Relaxed structures: Pm-3m NdB6(111) on Pna21 CdP2(110)

4 cells of NdB6(111) on 2 of CdP2(110), with [1-21] along [001]; the film is strained by +2.4% and −3.2% in the plane and +0.3% along its normal. The learned potential PET-MAD placed the film on the substrate, for up to three pairs of terminations. DFT then relaxed up to 6 Å on each side of the interface, with the rest of the substrate held and the rest of the film rigid, and the same atoms of each slab alone.

The interface (120 B, 32 Cd, 20 Nd and 64 P atoms), relaxed in r2SCAN+rVV10:
236
Lattice="10.3401 0 0 0 11.2949 0 0 0 43.2" pbc="T T F"
P 3.221 9.581 7.048
P 8.391 9.581 7.048
P 0.976 3.794 7.113
P 6.146 3.794 7.113
Cd 5.105 5.993 7.088
Cd 10.275 5.993 7.088
P 4.309 2.544 7.322
P 9.479 2.544 7.322
Cd 4.967 0.154 7.572
Cd 10.137 0.154 7.572
P 4.224 8.005 8.122
P 9.394 8.005 8.122
P 1.794 10.247 8.622
P 6.965 10.247 8.622
P 1.817 4.218 9.107
P 6.987 4.218 9.107
P 3.459 2.763 9.303
P 8.629 2.763 9.303
P 0.753 8.547 9.445
P 5.923 8.547 9.445
Cd 2.494 6.636 9.545
Cd 7.664 6.636 9.545
Cd 2.604 0.572 10.421
Cd 7.775 0.572 10.421
Cd 0.042 3.711 10.927
Cd 5.212 3.711 10.927
Cd 0.003 8.829 11.888
Cd 5.173 8.829 11.888
P 0.772 1.453 12.01
P 5.942 1.453 12.01
P 3.357 6.992 11.951
P 8.527 6.992 11.951
P 4.375 11.218 12.211
P 9.545 11.218 12.211
P 4.375 5.267 12.769
P 9.545 5.267 12.769
P 1.79 7.653 13.345
P 6.96 7.653 13.345
P 1.79 1.702 13.903
P 6.96 1.702 13.903
P 3.357 0.171 14.104
P 8.527 0.171 14.104
Cd 2.588 4.091 14.226
Cd 7.758 4.091 14.226
P 0.772 5.928 14.163
P 5.942 5.928 14.163
Cd 2.588 9.221 15.177
Cd 7.758 9.221 15.177
Cd 0.003 1.115 15.681
Cd 5.173 1.115 15.681
Cd 0.003 6.245 16.632
Cd 5.173 6.245 16.632
P 3.357 4.408 16.695
P 8.527 4.408 16.695
P 0.772 10.164 16.754
P 5.942 10.164 16.754
P 4.375 8.634 16.955
P 9.545 8.634 16.955
P 4.375 2.683 17.513
P 9.545 2.683 17.513
P 1.79 5.069 18.09
P 6.96 5.069 18.09
P 1.79 10.413 18.647
P 6.96 10.413 18.647
P 3.357 8.882 18.848
P 8.527 8.882 18.848
P 0.772 3.344 18.908
P 5.942 3.344 18.908
Cd 2.588 1.507 18.971
Cd 7.758 1.507 18.971
Cd 7.788 6.601 19.984
Cd 2.49 6.681 20.056
Cd 5.213 9.717 20.414
Cd 0.015 9.839 20.472
Cd 5 3.776 21.224
P 3.342 1.754 21.322
P 8.672 1.83 21.326
Cd 0.078 3.739 21.39
P 5.898 7.479 21.511
P 0.711 7.666 21.768
P 9.56 6.072 21.85
P 4.215 6.089 21.953
P 4.365 0.032 22.169
P 9.681 0.213 22.344
P 6.865 2.415 22.41
P 1.938 2.573 22.81
P 6.922 7.859 23.379
P 5.94 0.818 23.521
P 8.376 6.261 23.7
P 0.819 0.988 23.801
P 1.549 7.897 23.791
Cd 2.693 10.256 23.76
P 3.61 6.801 23.943
Cd 8.526 9.831 23.878
Cd 4.146 2.777 24.076
Cd 7.741 3.883 24.165
B 0.178 1.815 25.538
B 3.778 5.653 25.547
B 9.117 6.723 25.465
B 0.333 7.569 25.479
B 9.203 8.446 25.71
B 9.07 2.726 25.771
B 5.267 4.767 25.845
B 8.981 1.131 25.926
B 3.828 4.005 25.908
B 3.85 9.586 25.883
B 5.283 10.355 25.932
B 3.897 11.216 25.886
Nd 5.802 7.593 26.136
Nd 0.867 4.72 26.306
Nd 6.093 1.76 26.36
Nd 0.725 10.395 26.367
B 1.531 1.898 26.617
B 6.755 4.798 26.604
B 8.335 5.683 26.631
B 3.072 1.087 26.672
B 3.036 2.823 26.716
B 8.324 3.913 26.654
B 3.092 6.681 26.705
B 1.555 7.526 26.66
B 3.059 8.414 26.706
B 8.311 9.455 26.696
B 6.746 10.324 26.688
B 8.244 11.23 26.721
B 2.014 1.048 28.106
B 3.545 1.917 28.138
B 1.978 2.767 28.109
B 7.25 3.903 28.077
B 8.765 4.794 28.11
B 7.232 5.656 28.057
B 2.034 6.666 28.107
B 2.024 8.405 28.124
B 7.235 9.464 28.128
B 3.561 7.549 28.152
B 8.742 10.367 28.165
B 7.21 11.194 28.163
Nd 9.394 1.936 28.541
Nd 4.346 4.697 28.527
Nd 9.445 7.585 28.515
Nd 4.199 10.401 28.636
B 6.468 1.026 29.114
B 4.93 1.923 29.081
B 6.486 2.795 29.079
B 1.275 3.862 29.108
B 10.101 4.756 29.092
B 1.296 5.596 29.107
B 6.459 6.689 29.093
B 4.932 7.558 29.098
B 6.462 8.412 29.113
B 1.289 9.497 29.117
B 10.106 10.381 29.108
B 1.294 11.25 29.105
B 5.429 1.053 30.52
B 6.966 1.919 30.534
B 5.44 2.788 30.516
B 0.245 3.87 30.519
B 1.788 4.729 30.54
B 0.264 5.607 30.526
B 5.434 6.68 30.522
B 6.957 7.547 30.542
B 5.432 8.422 30.527
B 0.267 9.514 30.531
B 1.795 10.384 30.542
B 0.265 11.254 30.526
Nd 2.472 1.909 30.983
Nd 7.642 4.732 30.983
Nd 2.472 7.556 30.983
Nd 7.642 10.38 30.983
B 9.857 1.052 31.508
B 8.33 1.91 31.494
B 9.857 2.773 31.507
B 4.687 3.876 31.508
B 3.16 4.734 31.494
B 4.687 5.597 31.507
B 9.857 6.699 31.508
B 8.33 7.558 31.494
B 9.857 8.421 31.507
B 4.687 9.523 31.508
B 3.16 10.381 31.494
B 4.687 11.244 31.507
B 8.831 1.047 32.943
B 8.829 2.778 32.941
B 3.661 3.871 32.943
B 3.659 5.602 32.941
B 8.831 6.694 32.943
B 8.829 8.425 32.941
B 3.661 9.518 32.943
B 3.659 11.249 32.941
B 0.022 1.913 32.952
B 5.192 4.737 32.952
B 0.022 7.56 32.952
B 5.192 10.384 32.952
Nd 5.911 1.917 33.379
Nd 0.741 4.74 33.379
Nd 5.911 7.564 33.379
Nd 0.741 10.388 33.379
B 2.922 1.059 33.936
B 1.411 1.915 33.917
B 2.923 2.768 33.938
B 8.092 3.883 33.936
B 6.581 4.739 33.917
B 8.093 5.591 33.938
B 2.922 6.707 33.936
B 1.411 7.562 33.917
B 2.923 8.415 33.938
B 8.092 9.531 33.936
B 6.581 10.386 33.917
B 8.093 11.239 33.938
B 1.902 1.068 35.405
B 3.397 1.913 35.425
B 1.902 2.763 35.403
B 7.072 3.891 35.405
B 8.567 4.737 35.425
B 7.072 5.587 35.403
B 1.902 6.715 35.405
B 3.397 7.56 35.425
B 1.902 8.411 35.403
B 7.072 9.539 35.405
B 8.567 10.384 35.425
B 7.072 11.235 35.403
Nd 9.311 1.918 35.738
Nd 4.141 4.741 35.738
Nd 9.311 7.565 35.738
Nd 4.141 10.389 35.738
B 6.266 1.118 36.161
B 4.867 1.914 36.16
B 6.262 2.714 36.157
B 1.096 3.942 36.161
B 10.037 4.737 36.16
B 1.092 5.538 36.157
B 6.266 6.765 36.161
B 4.867 7.561 36.16
B 6.262 8.361 36.157
B 1.096 9.589 36.161
B 10.037 10.385 36.16
B 1.092 11.185 36.157

The strained slab of Pm-3m NdB6(111) alone (120 B and 20 Nd atoms), relaxed in r2SCAN+rVV10:
140
Lattice="10.3401 0 0 0 11.2949 0 0 0 24" pbc="T T F"
B 9.085 1.086 6.848
B 9.085 2.702 6.847
B 3.915 3.91 6.848
B 3.915 5.526 6.847
B 9.085 6.734 6.848
B 9.085 8.35 6.847
B 3.915 9.557 6.848
B 3.915 11.173 6.847
B 0.144 1.894 6.855
B 5.314 4.718 6.855
B 0.144 7.541 6.855
B 5.314 10.365 6.855
Nd 5.988 1.894 7.378
Nd 0.818 4.718 7.378
Nd 5.988 7.542 7.378
Nd 0.818 10.366 7.378
B 1.594 1.894 7.635
B 6.764 4.718 7.635
B 1.594 7.541 7.635
B 6.764 10.365 7.635
B 3.108 1.028 7.66
B 3.107 2.76 7.66
B 8.278 3.852 7.66
B 8.278 5.583 7.66
B 3.108 6.676 7.66
B 3.107 8.407 7.66
B 8.278 9.5 7.66
B 8.278 11.231 7.66
B 2.068 1.026 9.102
B 3.6 1.894 9.125
B 2.068 2.761 9.102
B 7.238 3.85 9.102
B 8.77 4.718 9.125
B 7.238 5.585 9.102
B 2.068 6.674 9.102
B 3.6 7.542 9.125
B 2.068 8.409 9.102
B 7.238 9.498 9.102
B 8.77 10.366 9.125
B 7.238 11.232 9.102
Nd 9.443 1.894 9.61
Nd 4.273 4.718 9.61
Nd 9.442 7.542 9.611
Nd 4.272 10.365 9.611
B 6.496 1.018 10.105
B 4.959 1.894 10.089
B 6.496 2.77 10.105
B 1.326 3.842 10.105
B 10.129 4.718 10.089
B 1.326 5.594 10.105
B 6.496 6.666 10.105
B 4.959 7.542 10.089
B 6.496 8.417 10.105
B 1.326 9.489 10.105
B 10.129 10.366 10.089
B 1.326 11.241 10.105
B 5.461 1.025 11.519
B 6.992 1.893 11.537
B 5.461 2.763 11.52
B 0.291 3.849 11.519
B 1.822 4.717 11.537
B 0.291 5.587 11.52
B 5.461 6.672 11.519
B 6.992 7.541 11.537
B 5.461 8.411 11.52
B 0.291 9.496 11.519
B 1.822 10.364 11.537
B 0.291 11.235 11.52
Nd 2.503 1.891 11.985
Nd 7.674 4.714 11.985
Nd 2.503 7.538 11.985
Nd 7.674 10.362 11.985
B 9.888 1.034 12.509
B 8.361 1.892 12.496
B 9.889 2.755 12.508
B 4.718 3.858 12.509
B 3.191 4.716 12.496
B 4.719 5.579 12.508
B 9.888 6.681 12.509
B 8.361 7.54 12.496
B 9.889 8.403 12.508
B 4.718 9.505 12.509
B 3.191 10.364 12.496
B 4.719 11.226 12.508
B 8.862 1.029 13.944
B 8.86 2.76 13.942
B 3.692 3.853 13.944
B 3.69 5.584 13.942
B 8.862 6.676 13.944
B 8.86 8.407 13.942
B 3.692 9.5 13.944
B 3.69 11.231 13.942
B 0.054 1.895 13.953
B 5.224 4.719 13.953
B 0.054 7.542 13.953
B 5.224 10.366 13.953
Nd 5.942 1.899 14.38
Nd 0.772 4.723 14.38
Nd 5.942 7.546 14.38
Nd 0.772 10.37 14.38
B 2.953 1.042 14.938
B 1.442 1.897 14.918
B 2.954 2.75 14.939
B 8.123 3.865 14.938
B 6.612 4.721 14.918
B 8.124 5.574 14.939
B 2.953 6.689 14.938
B 1.442 7.544 14.918
B 2.954 8.397 14.939
B 8.123 9.513 14.938
B 6.612 10.368 14.918
B 8.124 11.221 14.939
B 1.933 1.05 16.406
B 3.428 1.895 16.426
B 1.933 2.745 16.404
B 7.103 3.873 16.406
B 8.598 4.719 16.426
B 7.103 5.569 16.404
B 1.933 6.697 16.406
B 3.428 7.542 16.426
B 1.933 8.393 16.404
B 7.103 9.521 16.406
B 8.598 10.366 16.426
B 7.103 11.217 16.404
Nd 9.342 1.9 16.739
Nd 4.172 4.723 16.739
Nd 9.342 7.547 16.739
Nd 4.172 10.371 16.739
B 6.297 1.1 17.162
B 4.898 1.896 17.161
B 6.293 2.696 17.159
B 1.127 3.924 17.162
B 10.068 4.72 17.161
B 1.123 5.52 17.159
B 6.297 6.747 17.162
B 4.898 7.543 17.161
B 6.293 8.344 17.159
B 1.127 9.571 17.162
B 10.068 10.367 17.161
B 1.123 11.167 17.159
